Relaxed surfaces of PdBi (P63/mmc)

Miller indices refer to the conventional cell with roughly a = 4.3 Å, c = 5.7 Å. A slab's termination, or an adsorbate's site, needn't be the most stable one. Unless it was free, the lattice is the bulk crystal's, which may come from another functional.

A (20-23) slab (32 Bi and 32 Pd atoms), relaxed in r2SCAN+rVV10:
64
Lattice="4.2437 0 0 0 31.7592 0 0 0 25.0396" pbc="T T F"
Bi 2.122 8.989 7.524
Bi 2.122 12.667 7.515
Pd 0 10.777 7.645
Bi 0 24.566 8.247
Bi 0 28.359 8.273
Bi 0 15.98 8.418
Bi 2.122 0.249 8.52
Pd 2.122 26.383 8.466
Pd 2.122 6.461 8.89
Bi 2.122 3.749 9.13
Bi 0 19.359 9.096
Pd 0 13.302 9.247
Pd 0 1.913 9.452
Pd 2.122 17.485 9.472
Pd 0 22.04 9.614
Pd 0 30.889 9.767
Pd 2.122 28.948 10.003
Pd 2.122 8.851 10.299
Bi 0 10.681 10.289
Bi 0 6.888 10.534
Pd 2.122 19.997 10.956
Pd 0 24.553 11.014
Pd 0 4.17 11.097
Bi 2.122 13.675 11.078
Bi 2.122 26.387 11.109
Pd 0 15.684 11.168
Bi 2.122 22.724 11.176
Pd 2.122 31.276 11.731
Bi 0 29.226 11.949
Bi 0 1.344 12.097
Pd 2.122 10.965 12.085
Bi 2.122 17.357 12.139
Bi 2.122 4.329 12.942
Bi 0 20.075 12.9
Pd 0 26.467 12.954
Bi 2.122 8.206 13.091
Pd 0 6.156 13.309
Pd 2.122 1.503 13.943
Bi 0 11.045 13.931
Bi 0 14.707 13.863
Pd 2.122 21.748 13.872
Pd 2.122 12.878 14.026
Bi 0 23.757 13.961
Pd 0 17.435 14.083
Bi 2.122 30.544 14.505
Pd 0 28.581 14.74
Bi 2.122 26.75 14.751
Pd 0 8.484 15.036
Pd 2.122 6.543 15.273
Pd 2.122 15.392 15.426
Pd 2.122 3.76 15.588
Pd 0 19.947 15.567
Pd 2.122 24.13 15.792
Bi 0 1.923 15.909
Bi 2.122 18.073 15.944
Pd 0 30.971 16.149
Bi 0 5.423 16.519
Pd 0 11.049 16.574
Bi 2.122 21.452 16.621
Bi 2.122 9.073 16.766
Bi 2.122 12.866 16.793
Pd 2.122 26.655 17.394
Bi 0 24.764 17.525
Bi 0 28.443 17.516

A (20-23) slab (48 Bi and 48 Pd atoms), relaxed in r2SCAN+rVV10:
96
Lattice="4.2437 0 0 0 31.7592 0 0 0 30.3294" pbc="T T F"
Bi 2.122 9.159 7.661
Bi 0 24.976 7.819
Bi 2.122 12.684 7.987
Bi 0 28.599 8.086
Pd 0 10.841 8.228
Pd 2.122 26.705 8.291
Bi 2.122 0.284 8.408
Pd 2.122 6.599 8.797
Pd 0 22.397 8.92
Bi 2.122 3.869 9.005
Bi 0 16.003 9.017
Bi 0 19.654 9.112
Pd 0 2.042 9.196
Pd 2.122 17.761 9.317
Pd 0 13.318 9.759
Pd 0 31.076 9.793
Pd 2.122 29.143 9.87
Bi 0 6.994 10.399
Pd 2.122 8.948 10.453
Bi 2.122 22.809 10.521
Pd 0 24.75 10.601
Pd 0 4.221 10.93
Bi 0 10.728 10.879
Bi 2.122 26.547 10.942
Pd 2.122 20.044 10.982
Bi 2.122 13.552 11.649
Bi 0 1.391 11.844
Pd 0 15.453 11.773
Pd 2.122 31.231 11.808
Bi 0 29.294 11.905
Bi 2.122 17.296 11.98
Pd 2.122 10.78 12.682
Bi 2.122 4.261 12.8
Pd 0 26.582 12.803
Bi 0 20.118 12.886
Pd 0 6.151 13.057
Bi 2.122 8.031 13.227
Pd 2.122 21.985 13.179
Bi 0 23.854 13.378
Pd 2.122 1.548 13.756
Pd 0 17.436 13.884
Bi 0 11.036 14.498
Pd 2.122 12.873 14.521
Bi 0 14.72 14.547
Bi 2.122 26.847 14.618
Bi 2.122 30.615 14.619
Pd 0 28.709 14.707
Pd 0 8.257 15.087
Pd 2.122 24.071 15.243
Pd 2.122 3.62 15.622
Bi 0 1.713 15.71
Bi 0 5.481 15.711
Bi 2.122 17.609 15.782
Pd 0 19.456 15.809
Bi 2.122 21.292 15.831
Pd 2.122 14.892 16.445
Pd 0 30.78 16.573
Bi 2.122 8.475 16.952
Bi 0 24.297 17.103
Pd 0 10.343 17.151
Pd 2.122 26.177 17.272
Bi 2.122 12.21 17.443
Pd 2.122 5.746 17.527
Bi 0 28.068 17.529
Pd 0 21.548 17.648
Bi 0 15.033 18.349
Bi 2.122 3.034 18.424
Pd 0 1.097 18.521
Bi 2.122 30.937 18.485
Pd 2.122 16.875 18.556
Bi 0 18.776 18.681
Pd 0 12.284 19.347
Bi 0 5.781 19.387
Pd 2.122 28.107 19.4
Bi 2.122 21.601 19.45
Pd 2.122 7.578 19.728
Bi 0 9.52 19.809
Pd 0 23.38 19.876
Bi 2.122 25.334 19.93
Pd 2.122 1.252 20.537
Pd 0 3.185 20.459
Pd 2.122 19.01 20.571
Pd 0 14.568 21.012
Pd 2.122 30.287 21.133
Bi 2.122 12.674 21.217
Bi 2.122 16.325 21.312
Bi 0 28.459 21.324
Pd 2.122 9.931 21.409
Pd 0 25.729 21.532
Bi 0 0.285 21.922
Pd 0 5.623 22.039
Pd 2.122 21.487 22.101
Bi 2.122 3.729 22.244
Bi 0 19.644 22.342
Bi 2.122 7.352 22.51
Bi 0 23.17 22.668

A (31-41) slab (44 Bi and 44 Pd atoms), relaxed in r2SCAN+rVV10:
88
Lattice="12.5982 0 0 1.9643 14.0988 0 0 0 25.4982" pbc="T T F"
Bi 5.107 4.305 7.529
Bi 6.141 11.228 7.468
Pd 3.525 11.628 7.925
Pd 2.372 4.602 8.014
Bi 12.505 11.674 8.108
Bi 12.253 4.809 8.242
Pd 3.709 2.159 8.394
Pd 4.627 9.088 8.354
Bi 9.657 13.44 8.393
Bi 8.55 6.388 8.471
Bi 2.134 0.012 8.819
Pd 6.805 13.625 8.837
Pd 5.714 6.583 8.956
Bi 2.925 7.004 9.048
Bi 11.156 1.509 9.151
Bi 12.196 8.49 9.201
Pd 8.187 11.224 9.317
Pd 7.168 4.183 9.392
Pd 14.324 13.051 9.499
Pd 8.477 1.678 9.835
Pd 9.44 8.651 9.821
Bi 5.762 1.872 10.137
Bi 6.711 8.949 10.109
Pd 10.817 6.216 10.171
Bi 3.163 10.454 10.296
Pd 11.648 13.277 10.346
Bi 2.218 3.4 10.394
Pd 12.045 3.706 10.754
Pd 12.976 10.757 10.75
Pd 0.655 1.158 11.097
Bi 9.278 3.995 11.193
Pd 1.595 8.239 11.21
Bi 10.217 10.966 11.179
Bi 6.717 12.526 11.343
Bi 5.764 5.46 11.447
Pd 3.953 12.84 11.562
Pd 3.013 5.801 11.671
Bi 12.817 6.024 12.178
Pd 5.251 10.295 12.202
Pd 4.316 3.224 12.265
Bi 13.748 13.121 12.257
Bi 8.405 0.501 12.414
Bi 9.415 7.462 12.351
Pd 5.584 0.738 12.749
Pd 6.567 7.788 12.749
Bi 2.763 0.975 13.084
Bi 3.718 8.114 13.147
Bi 11.983 2.455 13.241
Pd 8.817 12.351 13.233
Pd 7.882 5.281 13.296
Bi 12.914 9.551 13.32
Pd 10.12 9.775 13.827
Pd 9.18 2.735 13.936
Bi 7.369 10.116 14.051
Bi 6.416 3.049 14.155
Bi 2.916 4.609 14.32
Pd 11.538 7.337 14.288
Bi 3.855 11.58 14.305
Pd 10.514 0.319 14.401
Pd 12.756 4.818 14.748
Pd 13.686 11.869 14.745
Bi 10.915 12.175 15.104
Pd 1.485 2.298 15.152
Bi 9.97 5.121 15.202
Pd 2.316 9.359 15.327
Bi 6.422 6.627 15.389
Bi 7.371 13.703 15.361
Pd 3.693 6.924 15.677
Pd 4.656 13.897 15.663
Pd 11.407 2.525 16
Pd 5.965 11.392 16.106
Pd 4.946 4.351 16.181
Bi 13.535 7.085 16.298
Bi 1.977 14.066 16.347
Bi 10.208 8.572 16.45
Pd 7.419 8.992 16.542
Bi 9.034 1.465 16.68
Pd 6.328 1.95 16.661
Bi 4.583 9.187 17.027
Bi 3.476 2.136 17.105
Pd 8.506 6.487 17.145
Pd 9.424 13.417 17.104
Bi 13.478 10.767 17.256
Bi 0.628 3.901 17.39
Pd 10.761 10.974 17.484
Pd 9.608 3.948 17.574
Bi 6.992 4.348 18.03
Bi 8.026 11.27 17.97

A (31-40) slab (22 Bi and 22 Pd atoms), relaxed in r2SCAN+rVV10:
44
Lattice="5.714 0 0 0 15.301 0 0 0 26.0122" pbc="T T F"
Bi 4.285 14.499 7.489
Pd 0.019 12.285 8.271
Pd 2.838 12.285 8.271
Bi 4.285 3.457 8.388
Bi 1.428 9.889 8.553
Pd 2.884 1.111 9.005
Pd 5.687 1.111 9.005
Bi 4.285 7.659 9.214
Bi 1.428 14.148 9.684
Pd 2.882 5.292 9.945
Pd 5.689 5.292 9.945
Bi 1.428 2.953 10.521
Bi 4.285 11.729 10.473
Pd 0.003 9.391 10.934
Pd 2.854 9.391 10.934
Bi 4.285 0.562 11.389
Bi 1.428 7.054 11.526
Pd 0.007 13.537 12.112
Pd 2.85 13.537 12.112
Bi 4.285 4.663 12.294
Bi 1.428 11.156 12.694
Pd 0 2.354 13.006
Pd 2.857 2.354 13.006
Bi 4.285 8.853 13.318
Bi 1.428 0.045 13.719
Pd 2.864 6.472 13.9
Pd 5.707 6.472 13.9
Bi 4.285 12.955 14.486
Bi 1.428 4.146 14.623
Pd 2.86 10.618 15.078
Pd 5.711 10.618 15.078
Bi 4.285 1.755 15.491
Bi 1.428 8.28 15.539
Pd 0.025 14.717 16.067
Pd 2.832 14.717 16.067
Bi 4.285 5.861 16.328
Bi 1.428 12.35 16.799
Pd 0.027 3.597 17.007
Pd 2.83 3.597 17.007
Bi 4.285 10.12 17.459
Bi 1.428 1.251 17.625
Pd 2.876 7.725 17.741
Pd 5.695 7.725 17.741
Bi 1.428 5.51 18.523

A (30-31) slab (18 Bi and 18 Pd atoms), relaxed in r2SCAN+rVV10 with the first 15 atoms held:
36
Lattice="4.2437 0 0 2.1219 17.5315 0 0 0 25.8395" pbc="T T F"
Bi 2.122 2.906 10.824
Pd 2.122 15.991 11.123
Bi 4.244 11.544 11.422
Pd 4.244 1.253 11.722
Bi 2.122 8.493 12.021
Pd 4.244 4.046 12.321
Bi 4.244 17.131 12.62
Pd 4.244 6.84 12.92
Bi 2.122 14.08 13.219
Pd 4.244 9.633 13.519
Bi 2.122 5.186 13.818
Pd 4.244 12.427 14.118
Bi 4.244 2.136 14.417
Pd 4.244 15.22 14.716
Bi 2.122 10.773 15.016
Bi 4.244 3.617 7.437
Pd 2.122 1.999 8.319
Bi 4.244 9.269 8.581
Pd 2.122 4.837 8.783
Bi 4.244 0.36 9.027
Pd 2.122 7.642 9.369
Bi 4.244 14.77 9.685
Pd 2.122 10.391 10.004
Bi 4.244 6.002 10.14
Pd 2.122 13.176 10.576
Pd 2.122 0.516 15.276
Bi 4.244 7.667 15.68
Pd 2.122 3.289 15.832
Bi 2.122 16.506 16.213
Pd 2.122 6.028 16.472
Bi 4.244 13.188 16.797
Pd 2.122 8.813 17.057
Bi 4.244 4.395 17.257
Pd 2.122 11.538 17.668
Pd 2.122 14.401 17.846
Bi 4.244 9.917 18.472

A (20-21) slab (40 Bi and 40 Pd atoms), relaxed in r2SCAN+rVV10:
80
Lattice="8.4875 0 0 2.1219 12.0044 0 0 0 31.9535" pbc="T T F"
Bi 2.103 4.486 7.527
Bi 6.38 4.479 7.52
Pd 8.487 2.8 8.205
Pd 4.243 2.884 8.33
Bi 2.291 0.992 8.511
Bi 6.194 0.988 8.496
Pd 4.243 5.53 9.061
Pd 8.484 5.494 9.066
Bi 2.118 9.793 9.084
Bi 6.36 9.822 9.129
Pd 8.481 0.552 9.83
Pd 4.237 8.18 9.93
Pd 8.488 8.173 9.92
Bi 2.118 6.478 10.523
Bi 6.364 6.487 10.516
Pd 4.269 10.88 10.667
Pd 8.453 10.88 10.665
Bi 8.484 3.335 10.871
Bi 4.237 3.35 10.954
Pd 2.139 1.592 11.467
Pd 6.338 1.595 11.467
Bi 6.363 11.869 12.274
Bi 2.117 11.825 12.439
Pd 2.094 4.35 12.478
Pd 6.384 4.351 12.476
Bi 4.24 8.848 12.642
Bi 8.48 8.842 12.631
Pd 2.115 7.051 13.302
Pd 6.361 7.06 13.297
Bi 4.242 5.307 14.082
Bi 8.48 5.313 14.124
Pd 6.362 9.78 14.249
Bi 2.114 2.218 14.308
Bi 6.371 2.222 14.309
Pd 2.113 9.734 14.292
Pd 4.25 0.483 15.065
Pd 8.473 0.488 15.148
Bi 8.474 10.745 15.879
Bi 4.248 10.772 15.862
Pd 4.245 3.185 15.958
Pd 8.486 3.193 15.995
Bi 2.118 7.611 16.091
Bi 6.379 7.638 16.074
Pd 4.258 5.891 16.806
Pd 8.482 5.895 16.888
Bi 2.13 4.16 17.646
Bi 6.36 4.157 17.645
Pd 4.253 8.649 17.662
Pd 8.491 8.603 17.705
Bi 4.251 1.065 17.83
Bi 8.489 1.071 17.871
Pd 4.251 11.332 18.651
Pd 8.492 11.323 18.657
Bi 2.125 9.535 19.312
Bi 6.373 9.541 19.323
Pd 2.15 2.029 19.475
Pd 6.347 2.027 19.477
Bi 4.248 6.558 19.515
Bi 8.49 6.514 19.679
Pd 2.105 4.786 20.486
Pd 6.393 4.784 20.486
Bi 8.494 3.028 21
Bi 4.247 3.044 21.083
Pd 2.097 7.503 21.286
Pd 6.4 7.503 21.289
Bi 4.248 11.905 21.431
Bi 8.489 11.896 21.438
Pd 2.128 10.203 22.024
Pd 6.365 10.21 22.033
Pd 4.25 5.827 22.123
Bi 8.493 8.561 22.825
Pd 8.489 0.849 22.892
Pd 4.247 0.885 22.888
Bi 4.247 8.59 22.869
Bi 1.953 5.387 23.443
Bi 6.537 5.391 23.457
Pd 8.488 3.494 23.623
Pd 4.244 3.579 23.749
Bi 2.141 1.893 24.426
Bi 6.352 1.9 24.433

A (22-41) slab (40 Bi and 40 Pd atoms), relaxed in r2SCAN+rVV10 with the first 30 atoms held:
80
Lattice="12.1905 0 0 -4.432 14.0167 0 0 0 24.8911" pbc="T T F"
Pd 9.975 3.154 10.62
Pd 7.759 10.162 10.62
Bi -0.138 1.241 10.881
Bi -2.354 8.25 10.881
Pd 0.462 4.001 11.142
Pd -1.754 11.009 11.142
Bi 1.063 6.76 11.402
Bi -1.153 13.769 11.402
Pd 3.141 4.848 11.663
Pd 0.925 11.856 11.663
Bi 5.218 2.935 11.924
Bi 3.002 9.943 11.924
Pd 5.819 5.694 12.185
Pd 3.603 12.703 12.185
Bi 8.635 1.446 12.446
Bi 6.419 8.454 12.446
Pd 8.497 6.541 12.706
Pd 6.281 13.55 12.706
Bi 10.575 4.629 12.967
Bi 8.359 11.637 12.967
Pd 1.201 0.38 13.228
Pd -1.015 7.388 13.228
Bi 1.801 3.139 13.489
Bi -0.415 10.148 13.489
Pd 3.879 1.227 13.749
Pd 1.663 8.235 13.749
Bi 3.741 6.322 14.01
Bi 1.525 13.331 14.01
Pd 6.558 2.073 14.271
Pd 4.342 9.082 14.271
Bi -0.216 13.866 7.456
Bi 6.008 2.567 7.551
Bi 3.955 10.395 7.779
Pd 1.658 11.846 8.024
Bi 9.507 1.752 8.164
Bi 7.313 8.902 8.174
Pd 4.293 13.081 8.289
Bi -3.209 11.845 8.697
Pd 6.967 13.778 8.727
Bi -0.928 4.863 8.785
Pd 9.153 6.763 8.795
Bi -0.218 10.284 8.995
Pd 1.948 0.482 9.088
Bi 2.397 3.295 9.207
Pd -0.308 7.529 9.202
Bi 3.753 6.721 9.448
Pd 2.159 9.017 9.443
Pd 5.1 4.311 9.493
Pd 4.543 1.509 9.682
Pd 6.396 6.947 9.695
Pd 7.374 2.218 9.901
Bi 2.196 13.605 9.93
Pd 5.034 9.301 10.093
Bi 7.906 4.904 10.367
Bi 5.679 12.032 10.392
Bi 7.166 4.793 14.5
Bi 5.026 11.71 14.541
Pd 9.274 2.963 14.781
Bi 9.128 8.082 14.972
Pd 7.011 9.824 14.984
Pd 9.453 0.258 15.141
Pd -2.461 10.856 15.229
Pd -0.375 4.322 15.424
Pd 7.63 12.822 15.404
Bi -0.411 1.533 15.457
Pd 2.478 4.559 15.697
Bi -1.752 13.546 15.66
Pd 0.265 11.494 15.791
Bi 0.804 6.753 15.868
Bi 4.53 2.722 16.122
Pd 2.931 12.534 16.109
Pd 5.119 5.456 16.172
Bi 2.369 9.752 16.197
Pd 7.728 6.42 16.614
Bi 7.622 1.335 16.733
Bi 5.568 8.181 16.703
Pd -1.613 6.964 16.893
Bi 9.572 4.437 17.11
Bi -1.215 9.692 17.43
Bi 7.902 10.881 17.35

A (22-41) slab (20 Bi and 20 Pd atoms), relaxed in r2SCAN+rVV10 with the first 16 atoms held:
40
Lattice="7.3504 0 0 3.6752 11.6233 0 0 0 24.6303" pbc="T T F"
Bi 4.9 9.057 10.359
Pd 7.35 10.461 10.62
Bi 6.125 0.242 10.881
Pd 3.675 1.647 11.142
Bi 1.225 3.051 11.402
Pd 3.675 4.456 11.663
Bi 6.125 5.86 11.924
Pd 3.675 7.265 12.185
Bi 8.575 8.669 12.446
Pd 3.675 10.074 12.706
Bi 6.125 11.478 12.967
Pd 7.35 1.26 13.228
Bi 4.9 2.664 13.489
Pd 7.35 4.069 13.749
Bi 2.45 5.473 14.01
Pd 7.35 6.878 14.271
Bi 1.335 3.87 7.491
Bi 6.068 6.628 7.749
Pd 3.698 5.187 7.887
Pd 3.621 7.971 8.274
Bi 8.628 9.442 8.267
Bi 2.486 0.567 8.718
Pd 3.674 10.804 8.714
Pd 7.5 1.978 9.095
Bi 4.879 3.181 9.195
Pd 7.147 4.801 9.588
Bi 2.304 6.207 9.913
Pd 7.314 7.681 10.024
Bi 4.954 8.26 14.494
Pd 7.372 9.682 14.981
Bi 9.608 11.251 15.047
Pd 3.599 1.006 15.234
Pd 4.886 11.399 15.493
Bi 1.265 2.524 15.717
Pd 3.755 3.77 15.683
Bi 6.11 5.151 16.141
Pd 3.68 6.512 16.188
Pd 3.353 9.227 16.478
Bi 8.439 7.668 16.718
Bi 5.901 9.827 17.387

A (21-31) slab (32 Bi and 32 Pd atoms), relaxed in r2SCAN+rVV10:
64
Lattice="9.3101 0 0 -1.2107 14.1834 0 0 0 25.2582" pbc="T T F"
Bi 3.087 12.605 7.737
Bi 6.826 11.346 7.833
Bi 4.121 5.196 7.948
Pd 0.373 12.034 8.103
Bi 8.078 4.716 8.255
Pd 1.483 5.369 8.584
Pd 2.976 2.896 8.804
Pd 2.435 10.185 8.815
Bi 7.293 1.399 8.87
Bi 6.556 8.174 9.009
Bi 0.932 7.887 9.066
Bi 1.887 0.41 9.232
Pd 4.681 0.682 9.343
Pd 3.692 7.52 9.447
Pd 7.573 13.375 9.376
Pd 4.947 12.41 9.693
Pd 5.978 5.673 9.963
Bi 0.386 10.974 10.542
Bi 1.097 3.711 10.623
Pd 6.911 10.571 10.553
Pd 7.636 3.49 10.691
Bi 4.863 3.09 10.788
Bi 4.171 9.952 10.839
Pd 8.497 8.375 11.18
Pd -0.105 1.229 11.26
Pd 1.298 6.428 11.636
Bi 3.446 13.603 11.797
Pd 0.633 13.467 11.86
Bi 4.086 6.496 11.973
Bi 7.005 12.947 12.05
Bi 7.785 5.887 12.115
Pd 2.281 11.145 12.58
Pd 2.916 4.061 12.678
Bi 6.722 9.319 13.143
Bi 7.503 2.258 13.209
Bi 1.112 8.71 13.285
Pd 4.565 1.739 13.399
Bi 1.751 1.603 13.461
Pd 3.9 8.777 13.622
Pd 5.303 13.976 13.998
Pd 6.011 6.83 14.078
Bi 1.027 5.254 14.419
Bi 0.335 12.115 14.47
Bi 4.101 11.494 14.635
Pd 6.872 11.716 14.567
Bi 4.812 4.232 14.716
Pd 7.597 4.634 14.705
Pd -0.78 9.533 15.296
Pd 0.251 2.795 15.565
Pd 1.506 7.685 15.811
Pd 1.728 0.34 15.915
Pd 6.935 1.831 15.882
Bi 4.522 0.612 16.026
Bi 7.952 7.032 16.249
Bi 4.265 7.319 16.192
Pd 2.763 5.021 16.444
Bi 7.215 13.807 16.388
Pd 2.222 12.31 16.454
Pd 3.714 9.836 16.674
Bi 6.43 10.489 17.004
Pd 4.825 3.171 17.156
Bi 1.077 10.01 17.31
Bi 7.682 3.859 17.425
Bi 2.111 2.6 17.522

A (21-31) slab (48 Bi and 48 Pd atoms), relaxed in r2SCAN+rVV10:
96
Lattice="9.3101 0 0 -1.2107 14.1834 0 0 0 30.6573" pbc="T T F"
Bi 3.206 12.437 7.805
Bi 3.956 5.303 7.876
Bi 6.896 11.316 7.908
Pd 0.484 11.973 8.105
Bi 7.818 4.533 8.158
Pd 1.198 5.034 8.23
Pd 2.981 2.91 8.736
Pd 2.374 9.961 8.702
Bi 7.365 1.226 8.963
Bi 6.768 8.157 9.045
Bi 1.966 0.399 9.126
Bi 1.131 7.513 9.222
Pd 4.698 0.662 9.332
Pd 3.944 7.661 9.355
Pd 7.786 13.254 9.52
Pd 5.094 12.564 9.783
Pd 5.896 5.612 9.875
Bi 0.479 10.851 10.521
Bi 1.087 3.747 10.569
Pd 6.973 10.565 10.62
Bi 4.83 3.098 10.715
Pd 7.607 3.473 10.705
Bi 4.193 10.101 10.702
Pd -0.697 8.34 11.216
Pd -0.09 1.254 11.253
Pd 1.224 6.283 11.818
Pd 0.595 13.395 11.768
Bi 3.396 13.627 11.816
Bi 4.025 6.527 11.863
Bi 7.685 5.891 12.101
Bi 7.029 12.943 12.158
Pd 2.312 11.151 12.637
Pd 2.936 4.054 12.664
Bi 7.472 2.256 13.228
Bi 6.861 9.361 13.191
Pd 4.631 1.87 13.305
Pd 4.025 8.963 13.312
Bi 1.804 1.551 13.371
Bi 1.206 8.637 13.367
Pd 5.846 6.864 14.019
Pd 5.209 13.954 14.008
Bi 0.431 12.177 14.438
Bi 1.041 5.074 14.461
Pd 7.554 4.687 14.702
Pd 6.931 11.772 14.738
Bi 4.76 4.34 14.773
Bi 4.139 11.428 14.767
Pd 0 2.54 15.346
Pd -0.605 9.631 15.312
Pd 1.774 0.399 15.919
Bi 4.566 0.743 15.89
Bi 3.945 7.831 15.884
Pd 1.15 7.483 15.955
Bi 7.664 7.097 16.197
Bi 7.063 14.177 16.219
Pd 2.859 5.307 16.638
Pd 2.285 12.4 16.649
Pd 4.679 3.208 17.346
Bi 7.499 3.533 17.29
Bi 6.901 10.62 17.286
Bi 1.233 9.915 17.429
Pd 4.073 10.301 17.352
Bi 1.844 2.81 17.466
Pd 6.393 1.019 18.02
Pd 5.769 8.116 17.994
Bi 0.465 13.411 18.499
Bi 1.02 6.28 18.557
Bi 4.679 5.643 18.794
Pd 7.481 5.888 18.839
Bi 4.098 12.727 18.841
Pd 6.899 12.959 18.889
Pd 0.092 3.831 19.441
Pd -0.516 10.917 19.404
Bi 3.875 9.073 19.943
Pd 1.731 1.606 20.037
Bi 4.512 2.07 19.956
Pd 1.097 8.698 19.953
Bi 8.226 1.32 20.136
Bi 7.618 8.424 20.089
Pd 2.809 6.559 20.783
Pd 2.401 13.791 20.874
Pd -0.291 13.1 21.137
Pd 4.76 4.51 21.302
Pd 4.006 11.508 21.326
Bi 7.573 4.657 21.435
Bi 6.738 11.772 21.531
Bi 1.937 4.014 21.613
Bi 1.34 10.945 21.694
Pd 5.723 9.26 21.921
Pd 6.331 2.21 21.955
Pd 7.507 7.137 22.427
Bi 0.887 7.638 22.5
Pd 8.221 0.198 22.552
Bi 1.809 0.854 22.75
Bi 4.749 6.867 22.781
Bi 4.288 13.918 22.852

A (21-33) slab (40 Bi and 40 Pd atoms), relaxed in r2SCAN+rVV10 with the first 30 atoms held:
80
Lattice="11.2279 0 0 1.604 14.1444 0 0 0 25.6832" pbc="T T F"
Bi 4.01 5.792 11.065
Bi 4.812 12.865 11.065
Pd 8.822 4.093 11.158
Pd 9.624 11.165 11.158
Bi 2.406 2.393 11.252
Bi 3.208 9.465 11.252
Pd 4.812 0.966 11.719
Pd 5.614 8.038 11.719
Bi 8.02 6.611 12.187
Bi 8.822 13.683 12.187
Pd 1.604 4.911 12.28
Pd 2.406 11.983 12.28
Bi 6.416 3.211 12.374
Bi 7.218 10.283 12.374
Pd 8.822 1.784 12.842
Pd 9.624 8.856 12.842
Bi 11.228 0.357 13.309
Bi 12.03 7.429 13.309
Pd 5.614 5.73 13.403
Pd 6.416 12.802 13.403
Bi 10.426 4.03 13.496
Bi 11.228 11.102 13.496
Pd 1.604 2.603 13.964
Pd 2.406 9.675 13.964
Bi 4.01 1.176 14.432
Bi 4.812 8.248 14.432
Pd 9.624 6.548 14.525
Pd 10.426 13.62 14.525
Bi 3.208 4.848 14.619
Bi 4.01 11.92 14.619
Bi 4.175 9.978 7.542
Bi 1.775 0.135 7.836
Bi 3.24 3.343 7.833
Bi 2.409 7.074 7.916
Pd 7.868 1.856 8.224
Pd 8.668 8.851 8.22
Pd 5.606 12.774 8.424
Pd 4.657 5.651 8.459
Bi 7.205 4.363 8.782
Bi 7.986 11.361 8.773
Bi 5.473 0.847 8.904
Pd 0.907 2.521 9.003
Bi 6.297 7.825 8.966
Pd 1.694 9.506 8.972
Pd 3.131 11.845 9.137
Pd 9.505 13.558 9.536
Pd 8.86 6.443 9.581
Bi 11.243 4.994 9.794
Bi 11.815 12.078 9.785
Pd 5.615 10.351 9.986
Bi 9.693 1.579 10.138
Pd 4.865 3.301 10.084
Bi 10.51 8.662 10.138
Pd 0.823 0.088 10.546
Pd 1.645 7.148 10.595
Pd 5.573 3.493 15.088
Pd 6.395 10.553 15.137
Bi 7.935 1.979 15.545
Bi 8.753 9.062 15.546
Pd 2.352 7.34 15.599
Pd 1.603 0.29 15.698
Bi 7.203 5.646 15.889
Bi 8.235 12.707 15.898
Pd 9.586 4.197 16.102
Pd 10.545 11.227 16.147
Pd 5.69 12.94 16.546
Pd 5.524 1.135 16.711
Bi 0.921 2.816 16.717
Pd 6.311 8.12 16.68
Bi 1.744 9.794 16.779
Bi 11.241 6.278 16.901
Bi 12.063 13.424 16.91
Pd 2.561 4.989 17.224
Pd 3.216 12.011 17.259
Pd 9.777 1.79 17.463
Pd 10.578 8.785 17.459
Bi 4.809 3.567 17.768
Bi 3.978 7.298 17.85
Bi 5.443 10.505 17.847
Bi 3.043 0.663 18.141

A (11-21) slab (28 Bi and 28 Pd atoms), relaxed in r2SCAN+rVV10:
56
Lattice="7.1175 0 0 0.4733 12.5893 0 0 0 28.384" pbc="T T F"
Bi 0.524 9.476 7.625
Bi 3.937 3.738 7.944
Pd 2.801 11.196 8.398
Bi 4.641 0.093 8.552
Pd 6.251 5.021 8.555
Bi 1.578 6.446 8.604
Pd 5.109 9.785 9.15
Pd 1.491 3.727 9.237
Pd 7.367 11.364 9.461
Bi 1.317 0.942 9.574
Bi 4.827 7.046 9.574
Pd 7.333 8.411 10.204
Pd 3.701 2.239 10.26
Bi 2.71 9.815 10.703
Bi 6.147 3.5 10.768
Pd 5.817 0.696 11.209
Pd 2.502 7.02 11.214
Bi 2.499 4.306 11.744
Bi 6.137 10.505 11.75
Pd 4.898 5.691 12.129
Pd 1.511 11.997 12.08
Bi 3.423 0.783 12.651
Bi 7.218 7.093 12.657
Pd 3.773 10.622 13.247
Pd 7.177 4.327 13.253
Bi 7.021 1.465 13.722
Bi 3.655 7.778 13.708
Pd 2.317 2.914 14.169
Pd 6.065 9.198 14.215
Bi 4.728 4.333 14.676
Bi 1.362 10.647 14.662
Pd 4.609 1.49 15.137
Pd 1.206 7.785 15.131
Bi 1.164 5.019 15.727
Bi 4.96 11.329 15.733
Pd 6.871 0.115 16.304
Pd 3.485 6.421 16.255
Bi 2.246 1.607 16.634
Bi 5.884 7.806 16.64
Pd 5.88 5.091 17.17
Pd 2.566 11.416 17.175
Bi 2.235 8.612 17.616
Bi 5.673 2.297 17.681
Pd 4.682 9.873 18.124
Pd 1.049 3.701 18.18
Bi 3.556 5.066 18.81
Bi 7.066 11.17 18.81
Pd 1.015 0.748 18.923
Pd 6.892 8.385 19.147
Pd 3.273 2.327 19.234
Bi 6.804 5.666 19.78
Pd 2.131 7.091 19.829
Bi 3.742 12.019 19.832
Pd 5.581 0.915 19.986
Bi 4.445 8.374 20.44
Bi 0.741 2.636 20.759

A (21-31) slab (16 Bi and 16 Pd atoms), relaxed in r2SCAN+rVV10 with the first 12 atoms held:
32
Lattice="7.1175 0 0 0.7918 9.2763 0 0 0 24.6958" pbc="T T F"
Pd 0.792 6.364 10.717
Bi 2.175 1.483 11.279
Pd 3.085 7.928 11.392
Bi 3.204 5.097 11.504
Pd 4.587 0.216 12.067
Bi 6.763 4.611 12.629
Pd 6.881 1.78 12.742
Bi 7.791 8.225 12.854
Pd 2.057 3.344 13.416
Bi 4.232 7.74 13.979
Pd 4.351 4.908 14.091
Bi 4.469 2.077 14.204
Bi 3.436 1.338 7.369
Bi 4.42 5.124 7.599
Pd 4.258 7.845 7.665
Pd 5.767 0.131 8.188
Bi 0.826 4.448 8.496
Bi 1.813 8.042 8.728
Pd 1.035 1.584 8.773
Pd 3.252 3.306 9.356
Bi 5.502 7.611 10.005
Bi 5.738 2.033 10.126
Pd 5.624 4.82 10.063
Pd 6.644 6.413 14.827
Bi 0.969 1.577 15.341
Pd 1.775 8.119 15.385
Bi 2.055 5.381 15.599
Pd 3.372 0.29 15.987
Pd 5.64 1.854 16.601
Bi 5.303 4.662 16.693
Bi 6.492 8.363 16.817
Pd 0.612 3.654 16.967
